Relaxed structures: Pnma ThS2(001) on R-3m YOF(0001)

3 cells of ThS2(001) on 8 of YOF(0001), with [100] along [1-210]; the film is strained by +4.2% and +2.0% in the plane and −2.4% along its normal. The learned potential PET-MAD placed the film on the substrate, for up to three pairs of terminations. DFT then relaxed up to 6 Å on each side of the interface, with the rest of the substrate held and the rest of the film rigid, and the same atoms of each slab alone.

The interface (48 F, 48 O, 72 S, 36 Th and 48 Y atoms), relaxed in r2SCAN+rVV10:
252
Lattice="7.5721 0 0 0 13.1152 0 0 0 57.6" pbc="T T F"
F 1.896 1.097 7.098
F 5.682 1.097 7.098
F 0.003 4.375 7.098
F 3.789 4.375 7.098
F 1.896 7.654 7.098
F 5.682 7.654 7.098
F 0.003 10.933 7.098
F 3.789 10.933 7.098
Y 0 2.186 8.16
Y 3.786 2.186 8.16
Y 1.893 5.464 8.16
Y 5.679 5.464 8.16
Y 0 8.743 8.16
Y 3.786 8.743 8.16
Y 1.893 12.022 8.16
Y 5.679 12.022 8.16
O 0.001 0 8.731
O 3.788 0 8.731
O 1.894 3.279 8.731
O 5.681 3.279 8.731
O 0.001 6.558 8.731
O 3.788 6.558 8.731
O 1.894 9.836 8.731
O 5.681 9.836 8.731
O 0.001 2.186 10.416
O 3.787 2.186 10.416
O 1.894 5.465 10.416
O 5.68 5.465 10.416
O 0.001 8.744 10.416
O 3.787 8.744 10.416
O 1.894 12.023 10.416
O 5.68 12.023 10.416
Y 3.785 0 10.979
Y 7.571 0 10.979
Y 1.892 3.279 10.979
Y 5.678 3.279 10.979
Y 3.785 6.558 10.979
Y 7.571 6.558 10.979
Y 1.892 9.837 10.979
Y 5.678 9.837 10.979
F 1.893 1.093 12.038
F 5.679 1.093 12.038
F 0 4.372 12.038
F 3.786 4.372 12.038
F 1.893 7.65 12.038
F 5.679 7.65 12.038
F 0 10.929 12.038
F 3.786 10.929 12.038
F 0 0 13.394
F 3.786 0 13.394
F 1.893 3.279 13.394
F 5.679 3.279 13.394
F 0 6.558 13.394
F 3.786 6.558 13.394
F 1.893 9.836 13.394
F 5.679 9.836 13.394
Y 1.893 1.093 14.441
Y 5.679 1.093 14.441
Y 0 4.372 14.441
Y 3.786 4.372 14.441
Y 1.893 7.65 14.441
Y 5.679 7.65 14.441
Y 0 10.929 14.441
Y 3.786 10.929 14.441
O 0 2.186 14.996
O 3.786 2.186 14.996
O 1.893 5.465 14.996
O 5.679 5.465 14.996
O 0 8.743 14.996
O 3.786 8.743 14.996
O 1.893 12.022 14.996
O 5.679 12.022 14.996
O 1.893 1.093 16.713
O 5.679 1.093 16.713
O 0 4.372 16.713
O 3.786 4.372 16.713
O 1.893 7.65 16.713
O 5.679 7.65 16.713
O 0 10.929 16.713
O 3.786 10.929 16.713
Y 0 2.186 17.269
Y 3.786 2.186 17.269
Y 1.893 5.465 17.269
Y 5.679 5.465 17.269
Y 0 8.743 17.269
Y 3.786 8.743 17.269
Y 1.893 12.022 17.269
Y 5.679 12.022 17.269
F 0 0 18.315
F 3.786 0 18.315
F 1.893 3.279 18.315
F 5.679 3.279 18.315
F 0 6.558 18.315
F 3.786 6.558 18.315
F 1.893 9.836 18.315
F 5.679 9.836 18.315
F 3.792 2.215 19.677
F 7.559 2.213 19.658
F 1.873 5.461 19.69
F 5.705 5.463 19.677
F 3.807 8.736 19.71
F 7.57 8.723 19.684
F 1.876 12.006 19.68
F 5.683 12.013 19.663
Y 3.796 0.027 20.72
Y 1.882 3.297 20.729
Y 5.671 3.266 20.703
Y 3.818 6.594 20.747
Y 1.891 9.853 20.701
Y 7.552 13.095 20.676
Y 0.028 6.516 20.765
Y 5.657 9.793 20.783
O 1.874 1.125 21.209
O 5.695 1.092 21.259
O 3.786 4.428 21.252
O 1.891 7.651 21.291
O 7.523 10.879 21.298
O 3.809 10.983 21.29
O 7.544 4.328 21.353
O 5.753 7.581 21.351
O 1.934 9.869 22.881
O 0.01 13.08 22.878
O 3.772 0.113 22.987
O 5.591 3.231 22.969
O 1.939 3.334 23.042
O 0.14 6.436 23.133
O 3.783 6.65 23.055
O 5.548 9.712 23.061
Y 1.795 1.044 23.467
Y 3.806 4.419 23.473
Y 1.912 7.767 23.528
Y 0.002 10.894 23.534
Y 5.749 1.051 23.553
Y 7.489 4.252 23.629
Y 3.772 11.023 23.573
Y 5.805 7.594 23.687
F 5.762 12.025 24.223
F 0.019 2.14 24.414
F 0.074 8.763 24.411
F 1.839 11.979 24.545
F 5.601 5.37 24.599
F 3.112 9.198 25.055
F 2.789 1.493 25.322
F 2.801 5.281 25.296
S 5.198 2.652 26.332
S 5.31 7.77 26.539
S 4.816 11.738 26.765
Th 4.417 5.198 27.039
S 7.401 5.166 27.166
S 0.335 0.812 27.318
S 0.395 9.607 27.297
Th 3.242 9.536 27.437
Th 3.216 0.878 27.46
S 2.557 3.374 28.446
S 2.544 7.035 28.403
S 2.247 11.752 28.838
Th 6.967 11.759 28.778
Th 7.348 7.381 28.935
Th 7.357 3.008 28.953
S 5.062 0.85 29.525
S 5.038 9.565 29.535
S 5.24 5.207 29.611
S 1.403 1.075 30.791
S 1.327 5.211 30.824
S 1.391 9.319 30.786
Th 3.465 3.058 31.208
Th 3.461 7.357 31.201
Th 3.494 11.765 31.292
S 6.423 3.015 31.62
S 6.423 7.387 31.62
S 6.423 11.758 31.62
S 4.356 0.837 32.776
S 4.356 5.209 32.776
S 4.356 9.58 32.776
Th 7.267 0.827 33.175
Th 7.267 5.198 33.175
Th 7.267 9.57 33.175
S 1.826 3.015 33.573
S 1.826 7.387 33.573
S 1.826 11.758 33.573
S 5.609 3.01 35.03
S 5.609 7.382 35.03
S 5.609 11.754 35.03
Th 3.478 0.822 35.425
Th 3.478 5.194 35.425
Th 3.478 9.565 35.425
S 0.569 0.838 35.825
S 0.569 5.21 35.825
S 0.569 9.581 35.825
S 2.635 3.012 36.984
S 2.635 7.384 36.984
S 2.635 11.755 36.984
Th 7.297 3.029 37.386
Th 7.297 7.401 37.386
Th 7.297 11.773 37.386
S 5.167 0.837 37.783
S 5.167 5.209 37.783
S 5.167 9.581 37.783
S 1.38 0.835 39.234
S 1.38 5.207 39.234
S 1.38 9.579 39.234
Th 3.516 3.03 39.63
Th 3.516 7.401 39.63
Th 3.516 11.773 39.63
S 6.423 3.015 40.033
S 6.423 7.387 40.033
S 6.423 11.758 40.033
S 4.356 0.837 41.19
S 4.356 5.209 41.19
S 4.356 9.58 41.19
Th 7.267 0.827 41.588
Th 7.267 5.198 41.588
Th 7.267 9.57 41.588
S 1.826 3.015 41.987
S 1.826 7.387 41.987
S 1.826 11.758 41.987
S 5.609 3.01 43.444
S 5.609 7.382 43.444
S 5.609 11.754 43.444
Th 3.478 0.822 43.839
Th 3.478 5.194 43.839
Th 3.478 9.565 43.839
S 0.569 0.838 44.239
S 0.569 5.21 44.239
S 0.569 9.581 44.239
S 2.635 3.012 45.398
S 2.635 7.384 45.398
S 2.635 11.755 45.398
Th 7.23 3.023 45.709
Th 7.23 7.395 45.709
Th 7.23 11.767 45.709
S 5.186 0.827 46.145
S 5.186 5.199 46.145
S 5.186 9.571 46.145
S 1.44 0.824 47.553
S 1.44 5.196 47.553
S 1.44 9.568 47.553
Th 3.476 3.019 48.222
Th 3.476 7.391 48.222
Th 3.476 11.763 48.222
S 6.301 3.009 48.32
S 6.301 7.381 48.32
S 6.301 11.753 48.32
Th 7.344 0.822 49.661
Th 7.344 5.194 49.661
Th 7.344 9.565 49.661
S 4.328 0.828 49.793
S 4.328 5.199 49.793
S 4.328 9.571 49.793
S 1.301 3.01 50.493
S 1.301 7.382 50.493
S 1.301 11.754 50.493

The strained slab of Pnma ThS2(001) alone (72 S and 36 Th atoms), relaxed in r2SCAN+rVV10:
108
Lattice="7.5721 0 0 0 13.1152 0 0 0 38.4" pbc="T T F"
S 5.01 7.671 7.02
S 5.191 2.69 7.273
S 5.005 11.757 7.513
Th 4.42 5.206 7.959
S 0.497 0.818 8.098
S 7.314 5.232 8.1
S 0.489 9.509 8.096
Th 3.394 9.499 8.193
Th 3.383 0.863 8.252
S 2.55 3.332 9.265
S 2.605 7.059 9.3
Th 7.067 11.723 9.524
S 2.369 11.728 9.592
Th 7.341 2.967 9.748
Th 7.431 7.394 9.835
S 5.094 0.83 10.345
S 5.12 9.511 10.299
S 5.193 5.175 10.494
S 1.418 1.009 11.628
S 1.409 9.362 11.638
S 1.333 5.208 11.658
Th 3.46 3.045 12.037
Th 3.482 7.344 12.046
Th 3.492 11.757 12.12
S 6.43 3 12.447
S 6.43 7.372 12.447
S 6.43 11.743 12.447
S 4.363 0.822 13.603
S 4.363 5.194 13.603
S 4.363 9.565 13.603
Th 7.275 0.812 14.001
Th 7.275 5.184 14.001
Th 7.275 9.555 14.001
S 1.833 3 14.4
S 1.833 7.372 14.4
S 1.833 11.743 14.4
S 5.616 2.995 15.857
S 5.616 7.367 15.857
S 5.616 11.739 15.857
Th 3.485 0.807 16.252
Th 3.485 5.179 16.252
Th 3.485 9.55 16.252
S 0.576 0.823 16.652
S 0.576 5.195 16.652
S 0.576 9.566 16.652
S 2.642 2.997 17.81
S 2.642 7.369 17.81
S 2.642 11.741 17.81
Th 7.305 3.014 18.213
Th 7.305 7.386 18.213
Th 7.305 11.758 18.213
S 5.174 0.822 18.609
S 5.174 5.194 18.609
S 5.174 9.566 18.609
S 1.388 0.82 20.06
S 1.388 5.192 20.06
S 1.388 9.564 20.06
Th 3.524 3.015 20.457
Th 3.524 7.386 20.457
Th 3.524 11.758 20.457
S 6.43 3 20.86
S 6.43 7.372 20.86
S 6.43 11.743 20.86
S 4.363 0.822 22.016
S 4.363 5.194 22.016
S 4.363 9.565 22.016
Th 7.275 0.812 22.415
Th 7.275 5.184 22.415
Th 7.275 9.555 22.415
S 1.833 3 22.814
S 1.833 7.372 22.814
S 1.833 11.743 22.814
S 5.616 2.995 24.27
S 5.616 7.367 24.27
S 5.616 11.739 24.27
Th 3.485 0.807 24.665
Th 3.485 5.179 24.665
Th 3.485 9.55 24.665
S 0.576 0.823 25.065
S 0.576 5.195 25.065
S 0.576 9.566 25.065
S 2.642 2.997 26.224
S 2.642 7.369 26.224
S 2.642 11.741 26.224
Th 7.238 3.009 26.536
Th 7.238 7.38 26.536
Th 7.238 11.752 26.536
S 5.193 0.812 26.972
S 5.193 5.184 26.972
S 5.193 9.556 26.972
S 1.448 0.809 28.38
S 1.448 5.181 28.38
S 1.448 9.553 28.38
Th 3.484 3.005 29.048
Th 3.484 7.376 29.048
Th 3.484 11.748 29.048
S 6.308 2.994 29.146
S 6.308 7.366 29.146
S 6.308 11.738 29.146
Th 7.352 0.807 30.487
Th 7.352 5.179 30.487
Th 7.352 9.55 30.487
S 4.336 0.813 30.619
S 4.336 5.185 30.619
S 4.336 9.556 30.619
S 1.309 2.995 31.32
S 1.309 7.367 31.32
S 1.309 11.739 31.32
